Relaxed structures: Fm-3m NiO(100) on I41/amd BaCu2O2(001)

2 cells of NiO(100) on 1 of BaCu2O2(001), with [011] along [100]; the film is strained by −2.9% and −3.1% in the plane and +1.8% along its normal. The learned potential PET-MAD placed the film on the substrate, for up to three pairs of terminations. DFT then relaxed up to 6 Å on each side of the interface, with the rest of the substrate held and the rest of the film rigid, and the same atoms of each slab alone.

The strained slab of Fm-3m NiO(100) alone (36 Ni and 36 O atoms), relaxed in r2SCAN+rVV10:
72
Lattice="5.6927 0 0 0 5.6927 0 0 0 30.24" pbc="T T F"
O 1.227 1.355 6.654
O 4.074 1.355 6.654
Ni 2.651 2.775 6.667
Ni 5.497 2.775 6.667
O 1.227 4.202 6.654
O 4.074 4.202 6.654
Ni 2.651 5.622 6.667
Ni 5.497 5.622 6.667
Ni 1.228 1.366 8.745
Ni 4.074 1.366 8.745
Ni 1.228 4.212 8.745
Ni 4.074 4.212 8.745
O 2.651 2.79 8.759
O 5.497 2.79 8.759
O 2.651 5.636 8.759
O 5.497 5.636 8.759
O 1.229 1.366 10.884
O 4.075 1.366 10.884
Ni 2.652 2.789 10.879
Ni 5.498 2.789 10.879
O 1.229 4.212 10.884
O 4.075 4.212 10.884
Ni 2.652 5.635 10.879
Ni 5.498 5.635 10.879
Ni 1.23 1.365 13.009
Ni 4.076 1.365 13.009
O 2.653 2.788 13.009
O 5.499 2.788 13.009
Ni 1.23 4.211 13.009
Ni 4.076 4.211 13.009
O 2.653 5.635 13.009
O 5.499 5.635 13.009
O 1.23 1.37 15.121
O 4.076 1.37 15.121
Ni 2.653 2.793 15.121
Ni 5.499 2.793 15.121
O 1.23 4.216 15.121
O 4.076 4.216 15.121
Ni 2.653 5.639 15.121
Ni 5.499 5.639 15.121
Ni 1.23 1.375 17.233
Ni 4.076 1.375 17.233
O 2.653 2.798 17.233
O 5.499 2.798 17.233
Ni 1.23 4.221 17.233
Ni 4.076 4.221 17.233
O 2.653 5.644 17.233
O 5.499 5.644 17.233
O 1.228 1.375 19.359
O 4.075 1.375 19.359
Ni 2.652 2.798 19.379
Ni 5.498 2.798 19.379
O 1.229 4.221 19.359
O 4.075 4.221 19.359
Ni 2.652 5.644 19.38
Ni 5.498 5.644 19.38
Ni 1.227 1.375 21.518
Ni 4.074 1.375 21.518
O 2.65 2.798 21.497
O 5.497 2.798 21.497
Ni 1.227 4.221 21.518
Ni 4.074 4.221 21.518
O 2.651 5.644 21.498
O 5.497 5.644 21.498
O 1.227 1.374 23.663
O 4.074 1.374 23.663
Ni 2.651 2.798 23.656
Ni 5.497 2.798 23.656
O 1.227 4.221 23.663
O 4.074 4.221 23.663
Ni 2.65 5.645 23.656
Ni 5.497 5.645 23.656
